Relaxed structures from a DFT study of Ir substituting for Al at the asymmetric 52.2° grain boundary (3 -4 0)/(2 -11 10) (Σ75) in CsCl-type IrAl

They can include metastable forms and reference structures, such as a clean host or a free molecule. Learned potentials proposed many of the starting structures, and made any amorphous part.

A form of the boundary (Al155Ir171), relaxed in r2SCAN:
326
Lattice="8.9808 0 -0.005 -2.9936 14.968 0.0081 -0.184 -3.8143 33.4881" pbc="T T T"
Ir 1.496 0.006 0.001
Ir 4.49 0 0
Al -0.01 12.876 0.307
Al 2.986 12.872 0.308
Al 5.977 12.874 0.309
Ir -1.509 10.777 0.59
Ir 1.487 10.773 0.589
Ir 4.478 10.774 0.595
Al -0.004 8.671 0.885
Al 2.992 8.673 0.887
Al 5.974 8.672 0.882
Ir 1.505 6.582 1.205
Ir 4.492 6.59 1.203
Ir 7.486 6.585 1.195
Al 0.015 4.49 1.506
Al 3.005 4.494 1.511
Al 5.998 4.497 1.507
Ir 1.512 2.393 1.779
Ir 4.501 2.394 1.776
Ir 7.496 2.385 1.77
Al -0.007 0.295 2.114
Al 3.005 0.297 2.115
Al 5.991 0.293 2.104
Ir -1.507 13.175 2.381
Ir 1.487 13.17 2.382
Ir 4.479 13.161 2.395
Al -0.02 11.073 2.682
Al 2.975 11.067 2.702
Al 5.97 11.067 2.697
Ir -1.52 8.964 2.943
Ir 1.495 8.963 2.956
Ir 4.476 8.967 2.979
Al 0.009 6.861 3.325
Al 2.999 6.877 3.37
Al 5.988 6.87 3.355
Ir 1.519 4.772 3.588
Ir 4.501 4.794 3.569
Ir 7.509 4.778 3.551
Al 0.04 2.68 3.886
Al 3.019 2.686 3.903
Al 6.013 2.686 3.859
Ir 1.505 0.589 4.163
Ir 4.514 0.603 4.176
Ir 7.477 0.591 4.175
Al -0.002 13.469 4.539
Al 2.955 13.476 4.518
Al 5.969 13.468 4.527
Ir -1.529 11.359 4.725
Ir 1.456 11.37 4.737
Ir 4.457 11.345 4.769
Al -0.038 9.234 4.964
Al 2.994 9.245 5.124
Al 5.928 9.247 5.098
Ir -1.493 7.159 5.352
Ir 1.499 7.153 5.389
Ir 4.492 7.182 5.428
Al 0.041 5.098 5.739
Al 3.011 5.094 5.758
Al 6.055 5.108 5.76
Ir 4.584 3.018 5.904
Ir 7.534 2.997 5.865
Ir 1.557 2.949 5.96
Al -0.036 0.837 6.298
Al 3.067 0.879 6.293
Ir -1.51 13.744 6.527
Ir 4.412 13.735 6.54
Al 6.008 0.956 6.609
Ir 1.516 13.809 6.596
Al 2.86 11.602 6.859
Al 5.994 11.719 6.855
Ir -1.469 9.493 6.974
Ir 1.336 9.483 6.984
Al -0.068 11.744 6.991
Ir 4.455 9.504 7.24
Ir 1.512 5.243 7.818
Ir 7.612 5.325 7.791
Ir 4.56 5.451 7.755
Al 2.847 7.422 7.838
Al 6.318 7.468 7.766
Al -0.065 3.034 7.991
Al 3.276 3.27 8.002
Ir 1.542 1.01 8.224
Ir 6.151 3.037 8.183
Ir 0.142 7.603 8.484
Al 8.561 -0.58 8.815
Ir 4.306 12.068 8.807
Ir 6.049 -0.335 8.905
Al 2.472 9.976 9.034
Al 6.114 10.367 9.033
Ir 1.447 12.38 8.97
Ir -0.328 10.324 9.146
Al 3.478 -0.244 9.185
Ir -1.428 12.957 9.266
Ir 4.763 7.591 9.648
Ir 1.646 3.08 9.831
Al 6.933 1.641 9.938
Ir 4.279 2.114 9.969
Al 5.686 4.679 10.022
Ir -0.876 3.83 10.179
Al 0.737 5.831 10.231
Ir 3.254 5.198 10.263
Ir 7.25 6.599 10.495
Ir 2.337 7.898 10.685
Al -0.072 8.542 10.808
Al 4.045 9.973 11.038
Al 2.974 12.8 11.033
Ir 6.472 9.227 11.072
Ir 1.454 10.705 11.205
Al -1.085 11.351 11.249
Ir 5.464 12.08 11.336
Al 0.954 -0.713 11.366
Ir 0.4 13.398 11.492
Ir 7.445 -0.125 11.626
Al 4.908 0.475 11.671
Al -0.062 1.998 11.797
Ir 2.375 1.334 11.869
Ir 6.309 2.701 12.109
Al 3.821 3.446 12.052
Ir 1.32 4.166 12.289
Al -1.19 4.865 12.372
Ir 5.323 5.507 12.477
Al 2.874 6.217 12.525
Ir 0.386 6.898 12.715
Al 6.874 7.532 12.81
Ir 4.399 8.261 12.877
Al 1.925 8.98 12.965
Ir -0.566 9.67 13.168
Al 5.911 10.399 13.192
Ir 3.428 11.093 13.299
Al 0.918 11.78 13.397
Ir -1.587 12.484 13.519
Al 4.901 13.172 13.521
Ir 5.393 -1.122 13.637
Al 2.89 -0.394 13.688
Ir 0.384 0.298 13.826
Al 6.878 0.983 13.875
Ir 4.386 1.684 14.047
Al 1.881 2.39 14.085
Ir -0.625 3.096 14.233
Al 5.845 3.806 14.317
Ir 3.36 4.491 14.451
Al 0.88 5.187 14.558
Ir 7.366 5.889 14.694
Al 4.866 6.587 14.751
Ir 2.389 7.287 14.88
Al -0.096 7.985 14.986
Ir 6.382 8.68 15.096
Al 3.9 9.379 15.133
Ir 1.416 10.078 15.303
Al -1.091 10.784 15.383
Ir 5.397 11.473 15.488
Al 2.902 12.17 15.551
Al 0.894 -1.389 15.738
Ir 0.399 12.872 15.67
Ir 7.378 -0.703 15.821
Al 4.883 -0.01 15.899
Ir 2.382 0.695 16.02
Al -0.104 1.39 16.097
Ir 6.382 2.089 16.216
Al 3.882 2.782 16.307
Ir 1.393 3.482 16.431
Al -1.096 4.168 16.519
Ir 5.383 4.885 16.633
Al 2.892 5.584 16.745
Ir 0.401 6.283 16.857
Al 6.88 7 16.971
Ir 4.391 7.686 17.059
Al 1.903 8.386 17.183
Ir -0.598 9.079 17.273
Al 5.889 9.778 17.392
Ir 3.402 10.473 17.47
Al 0.901 11.178 17.591
Ir -1.594 11.871 17.668
Ir 5.385 -1.704 17.819
Al 4.89 12.557 17.752
Al 2.883 -1.002 17.939
Ir 0.388 -0.305 18.002
Al 6.875 0.384 18.107
Ir 4.368 1.09 18.187
Al 1.884 1.789 18.357
Ir -0.598 2.488 18.394
Al 5.881 3.183 18.504
Ir 3.396 3.881 18.609
Al 0.919 4.581 18.739
Ir -1.582 5.279 18.796
Al 4.905 5.981 18.932
Ir 2.425 6.677 19.038
Al -0.061 7.362 19.173
Ir 6.41 8.072 19.256
Al 3.904 8.778 19.405
Ir 1.398 9.484 19.442
Al -1.093 10.185 19.614
Ir 5.4 10.87 19.664
Al 2.894 11.562 19.802
Ir 0.391 12.29 19.852
Al 0.883 -2.004 19.968
Ir 7.372 -1.316 19.971
Al 4.867 -0.612 20.093
Ir 2.356 0.075 20.19
Al -0.127 0.769 20.298
Ir 6.35 1.498 20.322
Al 3.86 2.188 20.525
Ir 1.385 2.907 20.613
Al -1.09 3.636 20.679
Ir 5.399 4.27 20.775
Al 2.91 4.951 20.965
Ir 0.462 5.661 21.013
Al 6.974 6.303 21.117
Ir 4.464 7.003 21.201
Al 1.963 7.722 21.437
Ir -0.524 8.467 21.381
Ir 3.409 9.834 21.621
Al 5.846 9.17 21.693
Al 0.876 10.693 21.818
Ir -1.661 11.293 21.863
Ir 5.385 -2.23 21.997
Al 4.83 11.881 22.123
Ir 0.321 -0.912 22.154
Al 6.87 -0.183 22.241
Ir 4.331 0.463 22.284
Ir -0.688 1.941 22.418
Al 2.811 -1.632 22.457
Al 1.739 1.195 22.452
Al 5.856 2.626 22.681
Ir 3.447 3.27 22.804
Ir -1.465 4.569 22.995
Ir 2.531 5.97 23.227
Al 5.048 5.337 23.259
Ir 6.66 7.338 23.311
Al 0.098 6.489 23.467
Ir 1.505 9.054 23.521
Al -1.148 9.527 23.552
Ir 4.138 8.088 23.659
Ir 1.021 3.577 23.842
Ir 7.213 -1.789 24.224
Ir 6.112 0.844 24.344
Al 2.306 11.412 24.304
Ir 4.337 -1.212 24.52
Al -0.33 0.801 24.457
Al 3.312 1.192 24.456
Ir -0.265 11.503 24.585
Ir 1.478 -0.9 24.682
Al -2.777 11.748 24.675
Ir 5.642 3.565 25.006
Ir -0.367 8.131 25.307
Ir 4.242 10.158 25.265
Al 2.508 7.898 25.487
Al 5.85 8.134 25.498
Al -0.533 3.7 25.723
Al 2.937 3.746 25.651
Ir 1.225 5.717 25.735
Ir -1.827 5.843 25.699
Ir 4.272 5.925 25.671
Ir 1.329 1.664 26.25
Al 5.852 -0.575 26.499
Ir 4.448 1.685 26.506
Ir 7.254 1.675 26.516
Al -0.209 -0.551 26.634
Al 2.924 -0.434 26.631
Ir 1.372 -2.567 26.95
Ir 4.269 -2.641 26.894
Al -0.224 10.212 26.88
Ir 7.295 -2.576 26.963
Al 2.718 10.289 27.196
Al 5.82 10.331 27.192
Ir 4.228 8.219 27.53
Ir 1.201 8.15 27.586
Ir -1.749 8.171 27.625
Al -0.27 6.06 27.729
Al 2.774 6.074 27.731
Al 5.743 6.07 27.751
Ir 1.292 3.986 28.062
Ir 4.286 4.015 28.101
Ir 7.277 4.009 28.137
Al -0.143 1.921 28.391
Al 2.791 1.923 28.366
Al 5.822 1.934 28.526
Ir 1.327 -0.177 28.72
Ir 4.328 -0.202 28.752
Ir 7.314 -0.191 28.765
Al -0.185 -2.3 28.962
Al 2.829 -2.308 28.971
Al 5.786 -2.301 28.951
Ir -1.692 10.577 29.315
Ir 1.27 10.565 29.314
Ir 4.279 10.579 29.327
Al -0.229 8.482 29.63
Al 2.766 8.482 29.587
Al 5.744 8.488 29.604
Ir -1.725 6.39 29.939
Ir 1.283 6.374 29.92
Ir 4.265 6.396 29.902
Al -0.203 4.299 30.135
Al 2.785 4.291 30.12
Al 5.775 4.307 30.165
Ir 1.309 2.201 30.511
Ir 4.289 2.205 30.534
Ir 7.304 2.204 30.547
Al -0.185 0.101 30.793
Al 2.809 0.101 30.787
Al 5.804 0.095 30.808
Ir 1.305 -1.993 31.094
Ir 4.298 -2.002 31.108
Ir 7.291 -2.007 31.108
Al -0.206 10.875 31.385
Al 2.779 10.871 31.374
Al 5.791 10.873 31.375
Ir -1.712 8.783 31.72
Ir 1.283 8.774 31.714
Ir 4.273 8.775 31.711
Al -0.214 6.671 31.983
Al 2.779 6.674 31.979
Al 5.769 6.678 31.984
Ir -1.702 4.583 32.295
Ir 1.292 4.578 32.287
Ir 4.279 4.586 32.284
Al -0.189 2.496 32.608
Al 2.792 2.495 32.603
Al 5.789 2.497 32.605
Ir 1.306 0.394 32.895
Ir 4.298 0.396 32.901
Ir 7.293 0.391 32.899
Al -0.193 -1.706 33.18
Al 2.798 -1.704 33.181
Al 5.794 -1.708 33.183
Ir 7.282 -3.806 33.481

A form of the boundary (Al155Ir171), relaxed in r2SCAN:
326
Lattice="8.9808 0 -0.004 -2.9936 14.968 0.0034 -0.2192 -3.919 33.4695" pbc="T T T"
Ir 1.496 0.006 0.001
Ir 4.49 0 0
Ir 7.47 -0.001 -0.004
Al -0.01 12.878 0.311
Al 2.987 12.875 0.313
Al 5.977 12.877 0.314
Ir -1.51 10.779 0.595
Ir 1.487 10.776 0.593
Ir 4.478 10.777 0.598
Al -0.005 8.674 0.887
Al 2.992 8.675 0.888
Al 5.973 8.675 0.882
Ir 1.505 6.579 1.205
Ir 4.492 6.59 1.197
Ir 7.486 6.587 1.193
Al 0.015 4.487 1.501
Al 3.005 4.491 1.505
Al 5.999 4.494 1.499
Ir 1.513 2.389 1.778
Ir 4.501 2.39 1.772
Ir 7.499 2.383 1.766
Al -0.004 0.295 2.119
Al 3.005 0.297 2.119
Al 5.992 0.293 2.108
Ir -1.507 13.178 2.389
Ir 1.487 13.173 2.387
Ir 4.48 13.163 2.4
Al -0.021 11.078 2.687
Al 2.977 11.071 2.709
Al 5.968 11.073 2.704
Ir -1.522 8.97 2.945
Ir 1.494 8.967 2.954
Ir 4.476 8.969 2.976
Al 0.007 6.859 3.314
Al 5.987 6.869 3.347
Al 2.999 6.875 3.358
Ir 7.508 4.777 3.542
Ir 1.519 4.764 3.585
Ir 4.502 4.792 3.558
Al 6.014 2.682 3.844
Al 0.042 2.677 3.882
Al 3.021 2.683 3.899
Ir 1.51 0.593 4.178
Ir 4.513 0.6 4.184
Ir 7.48 0.59 4.179
Al -0.002 13.477 4.547
Al 2.959 13.478 4.529
Al 5.971 13.478 4.539
Ir -1.531 11.376 4.739
Ir 1.453 11.374 4.741
Ir 4.46 11.353 4.777
Al -0.045 9.237 4.961
Al 2.991 9.247 5.112
Al 5.924 9.251 5.098
Ir -1.493 7.156 5.341
Ir 1.493 7.148 5.367
Ir 4.49 7.18 5.416
Al 0.035 5.097 5.73
Al 3.02 5.094 5.739
Al 6.054 5.108 5.748
Ir 4.594 3.014 5.887
Ir 7.529 2.997 5.85
Ir 1.564 2.947 5.968
Al -0.022 0.848 6.322
Al 3.077 0.889 6.333
Al 6.014 0.946 6.597
Ir 4.425 13.745 6.552
Ir -1.507 13.771 6.554
Ir 1.508 13.798 6.606
Al 2.857 11.603 6.868
Al 6.002 11.723 6.89
Ir -1.475 9.488 6.971
Ir 1.337 9.469 6.967
Al -0.069 11.737 6.999
Ir 4.453 9.515 7.211
Ir 4.564 5.442 7.74
Al 6.288 7.454 7.714
Ir 1.519 5.241 7.793
Ir 7.6 5.316 7.792
Al 2.845 7.414 7.797
Al -0.083 3.038 7.949
Al 3.273 3.291 7.967
Ir 6.15 3.018 8.171
Ir 1.593 1.125 8.332
Ir 0.125 7.588 8.468
Al 8.569 -0.599 8.81
Ir 4.302 12.079 8.816
Ir 6.018 -0.344 8.898
Al 2.39 9.955 9.038
Ir 1.429 12.364 8.994
Ir -0.352 10.304 9.146
Al 6.071 10.317 9.055
Al 3.465 -0.272 9.183
Ir -1.421 12.921 9.262
Ir 4.763 7.613 9.618
Al 6.942 1.61 9.912
Ir 4.23 2.133 9.933
Al 1.707 2.998 10.04
Al 5.697 4.625 10.013
Ir -0.814 3.77 10.145
Ir 3.232 5.097 10.245
Al 0.721 5.809 10.199
Ir 7.249 6.56 10.468
Ir 2.337 7.803 10.709
Ir 4.012 9.946 10.735
Al -0.059 8.501 10.793
Al 2.97 12.701 11.045
Ir 6.481 9.158 11.097
Ir 1.403 10.653 11.244
Al -1.1 11.306 11.257
Al 0.928 -0.779 11.362
Ir 5.477 12.067 11.352
Ir 0.383 13.358 11.495
Ir 7.415 -0.173 11.618
Al 4.893 0.426 11.618
Ir 2.335 1.229 11.853
Al -0.135 1.93 11.866
Ir 6.297 2.64 12.082
Al 3.813 3.371 12.062
Ir 1.299 4.068 12.256
Al -1.203 4.809 12.343
Ir 5.311 5.433 12.458
Al 2.864 6.141 12.514
Ir 0.37 6.817 12.698
Al 6.859 7.463 12.811
Ir 4.387 8.218 12.848
Al 1.919 8.917 12.962
Ir -0.583 9.609 13.166
Al 5.878 10.347 13.182
Ir 3.408 11.034 13.267
Al 0.896 11.733 13.409
Ir -1.6 12.437 13.525
Al 4.875 13.119 13.524
Ir 5.371 -1.161 13.626
Al 2.877 -0.453 13.701
Ir 0.368 0.241 13.825
Al 6.856 0.925 13.87
Ir 4.369 1.638 14.028
Al 1.864 2.324 14.081
Ir -0.642 3.042 14.229
Al 5.833 3.751 14.304
Ir 3.338 4.427 14.433
Al 0.865 5.124 14.546
Ir 7.356 5.827 14.682
Al 4.848 6.539 14.723
Ir 2.367 7.22 14.87
Al -0.111 7.922 14.973
Ir 6.37 8.621 15.088
Al 3.885 9.319 15.106
Ir 1.398 10.015 15.296
Al -1.105 10.725 15.372
Ir 5.382 11.414 15.478
Al 2.888 12.108 15.517
Al 0.88 -1.446 15.738
Ir 0.383 12.816 15.674
Ir 7.363 -0.756 15.812
Al 4.866 -0.064 15.889
Ir 2.369 0.642 16.017
Al -0.119 1.335 16.093
Ir 6.367 2.036 16.205
Al 3.865 2.728 16.298
Ir 1.378 3.426 16.427
Al -1.111 4.114 16.517
Ir 5.366 4.831 16.614
Al 2.877 5.527 16.735
Ir 0.387 6.223 16.856
Al 6.864 6.939 16.953
Ir 4.375 7.628 17.043
Al 1.888 8.326 17.172
Ir -0.614 9.018 17.265
Al 5.872 9.719 17.377
Ir 3.384 10.412 17.453
Al 0.887 11.117 17.581
Ir -1.61 11.809 17.658
Al 4.873 12.5 17.732
Ir 5.37 -1.763 17.796
Al 2.866 -1.055 17.953
Ir 0.371 -0.36 17.992
Al 6.858 0.329 18.098
Ir 4.355 1.039 18.174
Al 1.868 1.735 18.364
Ir -0.617 2.433 18.382
Al 5.864 3.132 18.497
Ir 3.386 3.834 18.6
Al 0.905 4.515 18.747
Ir -1.603 5.226 18.788
Al 4.888 5.93 18.924
Ir 2.415 6.626 19.037
Al -0.08 7.303 19.166
Ir 6.395 8.012 19.241
Al 3.89 8.73 19.389
Ir 1.384 9.415 19.442
Al -1.103 10.129 19.6
Ir 5.385 10.813 19.645
Al 2.877 11.506 19.769
Ir 0.383 12.214 19.844
Al 0.878 -2.065 19.946
Ir 7.353 -1.384 19.945
Al 4.857 -0.679 20.061
Ir 2.345 0.02 20.203
Al -0.125 0.706 20.288
Ir 6.336 1.445 20.304
Al 3.834 2.136 20.508
Ir 1.366 2.836 20.622
Al -1.106 3.591 20.659
Ir 5.383 4.236 20.772
Al 2.89 4.912 20.956
Ir 0.442 5.621 21.012
Al 6.957 6.245 21.127
Ir 4.455 6.986 21.214
Al 1.94 7.683 21.408
Ir -0.544 8.414 21.388
Al 5.888 9.124 21.604
Ir 3.419 9.824 21.617
Al 0.86 10.628 21.852
Ir -1.662 11.227 21.852
Ir 5.37 -2.305 21.975
Ir 0.276 -1.013 22.118
Al 4.825 11.833 22.108
Al 6.853 -0.252 22.213
Ir 4.35 0.401 22.226
Al 2.783 -1.648 22.425
Ir -0.728 1.895 22.373
Ir 1.741 1.107 22.735
Al 5.813 2.552 22.677
Ir 3.416 3.251 22.761
Ir -1.496 4.494 23.002
Ir 2.521 5.957 23.225
Al 5.032 5.245 23.271
Ir 6.567 7.284 23.325
Al 4.046 8.055 23.43
Al 0.057 6.429 23.457
Ir 1.523 8.921 23.537
Al -1.189 9.443 23.558
Ir 0.99 3.441 23.852
Ir 7.174 -1.867 24.208
Ir 6.105 0.749 24.324
Al 2.288 11.326 24.287
Al -0.318 0.737 24.415
Al 3.363 1.099 24.432
Ir 4.325 -1.31 24.476
Ir -0.265 11.398 24.572
Ir 1.451 -1.025 24.654
Al -2.816 11.653 24.66
Ir 5.628 3.466 25.002
Ir 4.16 9.929 25.138
Ir -0.397 8.036 25.299
Al 2.48 7.763 25.503
Al 5.836 8.015 25.521
Al 2.908 3.64 25.673
Ir 1.19 5.612 25.73
Ir -1.846 5.738 25.678
Ir 4.234 5.812 25.677
Al -0.535 3.6 25.756
Ir 1.301 1.539 26.259
Al 5.822 -0.683 26.471
Ir 4.416 1.585 26.503
Ir 7.229 1.565 26.499
Al -0.249 -0.67 26.58
Al 2.896 -0.549 26.602
Ir 1.328 -2.691 26.918
Ir 4.245 -2.745 26.864
Ir 7.26 -2.718 26.916
Al -0.261 10.108 26.873
Al 2.677 10.165 27.137
Al 5.776 10.206 27.148
Ir 4.189 8.106 27.502
Ir 1.16 8.04 27.583
Ir -1.776 8.057 27.62
Al -0.3 5.946 27.722
Al 2.733 5.96 27.731
Al 5.719 5.957 27.74
Ir 1.263 3.873 28.054
Ir 4.26 3.906 28.103
Ir 7.246 3.898 28.129
Al -0.171 1.803 28.372
Al 2.762 1.807 28.358
Al 5.798 1.816 28.509
Ir 1.293 -0.299 28.693
Ir 4.3 -0.321 28.729
Ir 7.284 -0.323 28.731
Al -0.218 -2.424 28.931
Al 2.794 -2.425 28.941
Al 5.755 -2.424 28.923
Ir -1.727 10.464 29.291
Ir 1.24 10.453 29.286
Ir 4.244 10.46 29.292
Al -0.261 8.372 29.626
Al 2.732 8.37 29.571
Al 5.712 8.377 29.588
Ir -1.755 6.277 29.928
Ir 1.251 6.261 29.912
Ir 4.234 6.29 29.885
Al -0.234 4.185 30.123
Al 2.755 4.179 30.112
Al 5.746 4.194 30.156
Ir 1.277 2.085 30.494
Ir 4.259 2.087 30.516
Ir 7.275 2.083 30.525
Al -0.215 -0.019 30.766
Al 2.777 -0.017 30.761
Al 5.774 -0.024 30.783
Ir 1.273 -2.109 31.07
Ir 4.266 -2.119 31.083
Ir 7.26 -2.124 31.081
Al -0.239 10.761 31.362
Al 2.748 10.757 31.351
Al 5.757 10.758 31.351
Ir -1.745 8.671 31.704
Ir 1.252 8.664 31.698
Ir 4.24 8.665 31.692
Al -0.246 6.559 31.971
Al 2.748 6.563 31.965
Al 5.738 6.567 31.969
Ir -1.733 4.467 32.277
Ir 1.261 4.464 32.273
Ir 4.248 4.475 32.265
Al -0.22 2.379 32.588
Al 2.762 2.379 32.582
Al 5.758 2.38 32.583
Ir 1.275 0.277 32.872
Ir 4.266 0.278 32.877
Ir 7.263 0.275 32.875
Al -0.224 -1.823 33.156
Al 2.766 -1.821 33.157
Al 5.763 -1.824 33.159
